Relaxed structures: RuSb on amorphous SiO2

The learned potential PET-MAD made the oxide and the electrode by melting and quenching. DFT then relaxed the atoms toward forces of 0.1 eV/Å.

A periodic stack of oxide and electrode (O68Ru29Sb28Si34), relaxed in r2SCAN:
159
Lattice="10.5 0 0 0 10.5 0 0 0 27.0233" pbc="T T T"
O 6.948 7.058 0.109
O 5.356 4.936 0.37
Si 3.573 8.041 0.482
Si 5.219 3.376 0.767
O 6.735 2.81 0.88
O 9.403 3.511 0.89
Si 0.288 4.379 0.986
Si 5.934 6.27 1.082
O 7.231 9.548 1.074
O 1.612 3.491 1.278
O 4.69 7.263 1.356
O 2.848 9.104 1.441
Si 8.161 2.789 1.667
O 8.55 1.239 1.877
O 2.534 1.186 1.968
O 4.244 3.252 2.064
Si 2.692 2.765 2.24
O 0.074 5.424 2.204
Si 7.959 10.296 2.303
O 6.77 5.851 2.403
Si 2.566 10.194 2.582
O 9.157 9.331 2.758
O 7.862 3.522 3.088
O 1.158 9.825 3.246
O 6.903 0.01 3.506
Si 7.422 4.992 3.616
Si 10.354 5.905 3.728
O 3.698 10.199 3.733
O 2.366 3.149 3.773
O 0.175 7.469 3.828
Si 10.373 9.032 3.766
O 8.798 5.668 4.164
O 4.862 7.162 4.344
O 0.948 5.186 4.687
O 0.093 1.564 4.763
O 6.254 4.875 4.752
Si 2.174 4.184 4.997
Si 6.734 0.012 5.116
Si 4.975 5.764 5.225
O 9.951 9.541 5.25
Si 3.865 0.018 5.309
O 3.591 4.924 5.298
O 5.323 0.756 5.483
O 6.558 8.955 5.608
Si 9.668 0.563 5.73
Si 5.202 8.054 5.708
O 8.055 0.745 5.757
O 2.59 0.831 5.863
Si 1.226 1.706 5.986
O 3.991 9.076 6.063
O 1.7 3.232 6.239
O 5.297 6.66 6.598
O 0.127 0.995 7.026
Sb 9.801 5.224 8.668
Sb 0.105 8.575 8.738
Sb 7.65 0.045 9.293
Sb 4.366 1.737 9.346
Sb 2.071 4.843 9.516
Sb 3.994 8.57 9.57
Sb 7.518 7.026 10.247
Sb 1.097 1.214 10.39
Ru 0.244 6.769 10.644
Ru 1.604 9.089 10.789
Sb 5.429 3.955 10.912
Ru 9.219 8.998 10.984
Ru 9.064 1.331 11.124
Ru 6.17 9.18 11.079
Sb 9.118 3.989 11.23
Ru 2.767 6.724 11.158
Ru 3.808 0.242 11.337
Ru 6.325 1.328 11.304
Ru 2.791 3.017 11.307
Ru 5.214 6.613 11.648
Ru 7.149 5.208 12.536
Ru 9.238 6.575 12.521
Ru 0.939 5.092 12.608
Ru 0.162 10.38 12.662
Ru 7.892 10.37 12.716
Ru 0.205 2.644 12.86
Ru 1.22 7.883 12.931
Ru 7.645 2.549 13.121
Ru 7.049 7.993 13.145
Sb 3.82 8.422 13.064
Ru 4.924 2.572 13.181
Sb 3.501 4.925 13.279
Sb 2.496 1.367 13.382
Ru 5.466 10.453 13.364
Ru 9.088 4.494 14.36
Ru 5.319 6.564 14.371
Ru 9.41 8.289 14.367
Sb 9.148 1.064 14.728
Ru 6.342 4.177 14.687
Sb 0.603 6.202 15.012
Sb 1.203 9.551 15.011
Ru 7.318 9.653 15.193
Ru 6.39 1.606 15.308
Sb 7.742 6.5 15.446
Sb 0.562 3.098 15.526
Sb 4.625 10.193 15.935
Sb 4.272 2.99 16.217
Sb 3.686 7.086 16.351
Sb 7.86 3.469 16.709
Ru 6.118 8.077 16.886
Ru 5.602 5.309 16.957
Sb 8.984 8.729 17.091
Sb 6.887 0.228 17.704
Sb 3.404 5.517 18.838
Sb 7.081 6.449 18.845
Sb 5.372 3.503 18.942
Sb 4.796 7.963 19.382
O 0.117 7.304 19.864
O 0.967 1.91 20.462
O 0.435 4.668 20.673
O 1.683 9.68 20.764
Si 0.653 8.402 20.994
Si 10.467 6.162 21.087
Si 0.349 3.173 21.322
Si 1.597 0.712 21.409
O 9.307 2.821 21.572
O 9.784 9.068 21.56
O 9.003 6.044 21.801
O 2.939 1.439 22.016
O 0.969 7.123 22.03
O 6.762 2.692 22.24
O 3.816 6.746 22.396
O 8.393 0.479 22.502
Si 8.254 2.07 22.522
O 6.634 7.196 22.538
O 0.565 0.533 22.663
O 1.182 3.237 22.726
O 3.596 4.129 22.78
Si 9.727 10.121 22.775
Si 2.717 2.764 22.989
Si 7.939 6.326 22.999
Si 5.157 7.28 23.211
O 7.293 4.978 23.586
Si 3.56 5.567 23.551
Si 6.888 3.448 23.716
O 4.917 8.782 23.742
O 8.267 2.618 24.083
O 8.694 7.058 24.215
O 9.764 9.451 24.22
O 4.911 6.098 24.362
O 3.076 2.282 24.487
O 5.607 3.145 24.611
O 2.326 5.574 24.602
O 5.001 0.573 25.005
Si 9.661 8.06 25.024
Si 4.522 2.088 25.188
O 0.612 7.418 25.222
Si 5.199 9.49 25.165
O 6.73 9.185 25.572
Si 1.532 6.26 25.854
O 4.222 8.882 26.289
O 9.047 8.408 26.48
O 0.595 5.177 26.627
O 4.391 2.489 26.729
O 2.543 6.944 26.914
Si 7.485 8.553 26.852

A periodic stack of oxide and electrode (O68Ru29Sb28Si34), relaxed in r2SCAN:
159
Lattice="10.5 0 0 0 10.5 0 0 0 27.7184" pbc="T T T"
O 4.886 2.029 0.245
O 7.836 8.891 0.842
Si 9.227 8.057 0.97
O 2.805 0.781 1.217
Si 6.348 9.399 1.168
O 10.196 9.159 1.606
Si 5.443 1.84 1.747
O 6.205 0.415 1.824
O 9.461 6.717 1.891
O 5.879 8.252 2.184
O 6.07 3.264 2.32
O 0.636 0.844 2.402
O 1.598 6.52 2.5
O 3.78 4.88 2.596
Si 2.222 1.18 2.716
O 4.131 2.111 2.803
Si 10.162 10.176 2.841
Si 0.057 6.136 2.961
O 0.014 4.522 3.131
Si 4.684 3.662 3.166
O 8.703 0.273 3.329
Si 2.962 6.128 3.301
O 1.802 2.618 3.441
O 3.997 7.335 3.556
Si 5.521 7.86 3.683
O 2.78 0.056 3.781
Si 0.454 3.282 4.095
O 0.245 9.407 4.138
O 9.579 2.464 4.386
O 10.19 6.73 4.418
O 6.483 6.758 4.434
O 5.732 9.205 4.571
Si 8.615 1.188 4.697
O 4.886 3.929 4.721
O 2.46 5.738 4.768
O 7.067 1.589 5.108
Si 3.059 0.033 5.383
O 4.188 1.228 5.536
O 1.014 3.71 5.571
Si 0.151 9.816 5.699
O 9.369 0.322 5.876
Si 6.832 6.609 6.044
Si 10.043 6.877 6.016
O 1.565 0.061 6.082
Si 5.727 1.456 6.098
Si 1.891 4.977 6.056
O 3.785 9.261 6.147
Si 5.424 9.208 6.179
Si 4.868 4.197 6.327
O 8.448 6.508 6.321
O 10.355 8.415 6.469
O 5.966 5.356 6.614
O 0.736 5.961 6.729
O 3.315 4.537 6.811
O 6.164 7.911 6.791
O 6.005 0.052 6.885
O 5.517 2.828 6.954
Sb 8.329 1.317 9.426
Sb 9.035 8.079 9.729
Sb 0.916 0.003 10.035
Sb 0.432 3.165 9.956
Sb 1.401 7.497 9.958
Sb 8.668 5.071 10.201
Sb 2.81 4.766 10.719
Sb 6.476 9.817 10.767
Sb 6.22 2.883 11.281
Ru 9.138 10.214 11.303
Ru 8.888 2.632 11.67
Ru 10.173 6.692 11.768
Sb 3.173 2.122 12.011
Sb 6.445 6.623 12.199
Sb 3.673 9.13 12.209
Ru 0.645 1.385 12.264
Ru 0.564 4.297 12.417
Ru 1.076 9.124 12.36
Ru 5.225 0.693 12.712
Ru 8.416 4.849 12.882
Sb 2.014 6.498 13.127
Ru 6.737 9.048 13.365
Sb 8.408 0.733 13.557
Sb 9.227 8.185 13.594
Ru 6.842 2.795 13.85
Ru 4.521 7.181 13.847
Ru 2.328 0.506 14.044
Ru 9.878 2.913 14.23
Ru 4.285 2.476 14.482
Sb 1.947 3.651 14.545
Ru 9.963 5.663 14.624
Ru 0.023 10.322 14.736
Sb 5.202 4.862 14.785
Ru 4.315 9.708 14.768
Ru 7.402 6.647 14.852
Ru 6.292 0.601 15.118
Sb 2.096 8.551 15.449
Ru 7.996 4.296 15.487
Ru 1.977 5.957 15.768
Ru 7.973 9.307 16.042
Ru 1.136 1.746 16.131
Ru 10.21 7.859 16.124
Ru 8.75 1.6 16.31
Sb 5.572 8.039 16.268
Ru 6.059 2.643 16.611
Ru 10.351 3.979 16.56
Sb 3.715 1.04 16.712
Ru 3.489 3.759 16.897
Ru 6.097 5.404 17.185
Sb 10.311 10.323 17.455
Sb 8.092 7.154 17.604
Sb 6.953 0.453 17.889
Sb 0.461 6.144 17.973
Sb 3.542 6.126 18.016
Sb 8.263 3.619 18.151
Sb 1.47 3.029 18.463
Sb 5.166 3.61 18.935
O 9.15 9.287 20.379
O 1.537 8.5 20.928
O 7.098 7.784 21.199
Si 0.096 9.193 21.237
O 0.47 0.257 21.416
O 4.341 8.293 21.43
O 2.757 6.278 21.628
Si 8.288 8.782 21.71
Si 2.773 7.888 21.799
O 5.33 5.871 21.876
Si 5.68 7.468 21.953
O 1.093 2.612 22.335
O 9.757 8.388 22.433
O 3.367 3.962 22.547
Si 3.878 5.486 22.512
Si 0.597 1.134 22.743
O 7.553 9.722 22.841
Si 1.937 3.641 23.256
O 2.536 8.201 23.386
O 5.938 7.856 23.511
O 1.072 4.984 23.599
O 9.763 1.068 23.726
O 1.513 0.373 23.894
O 3.907 6.089 24.03
Si 6.842 9.039 24.158
O 2.239 2.931 24.669
Si 3.092 7.349 24.671
Si 0.217 0.409 24.924
O 9.953 6.656 24.905
O 5.848 9.988 25.025
Si 0.722 5.65 25.056
O 7.967 8.399 25.132
O 10.328 9.44 25.449
O 1.914 6.648 25.537
Si 9.471 8.048 25.619
O 3.916 8.31 25.667
Si 1.363 2.906 26.031
O 0.409 1.566 26.06
O 0.586 4.355 26.079
Si 4.703 9.641 26.147
O 3.64 0.352 26.405
O 2.446 2.688 27.203
O 9.578 7.655 27.18
Si 3.406 1.444 27.593
O 5.452 9.356 27.551
